Relaxed structures: Fm-3m HfN(100) on I4/mmm In(001)

1 cell of HfN(100) on 1 of In(001), with [01-1] along [100]; the film is strained by +3.6% and +3.6% in the plane and −1.0% along its normal. The learned potential PET-MAD placed the film on the substrate, for up to three pairs of terminations. DFT then relaxed up to 6 Å on each side of the interface, with the rest of the substrate held and the rest of the film rigid, and the same atoms of each slab alone.

The slab of I4/mmm In(001) alone (5 In atoms), relaxed in r2SCAN+rVV10:
5
Lattice="3.307 0 0 0 3.307 0 0 0 23.04" pbc="T T F"
In 0.001 3.306 6.809
In 1.654 1.648 9.166
In 0 0 11.523
In 1.654 1.656 13.934
In 0.001 0.004 16.426

The strained slab of Fm-3m HfN(100) alone (6 Hf and 6 N atoms), relaxed in r2SCAN+rVV10:
12
Lattice="3.307 0 0 0 3.307 0 0 0 25.6" pbc="T T F"
N 1.645 1.731 7.211
Hf 3.298 0.078 7.369
N 3.298 0.078 9.436
Hf 1.645 1.732 9.525
Hf 3.297 0.078 11.668
N 1.643 1.732 11.744
N 3.297 0.079 13.912
Hf 1.644 1.732 13.912
Hf 3.298 0.076 16.141
N 1.647 1.731 16.168
Hf 1.648 1.73 18.27
N 3.304 0.077 18.442
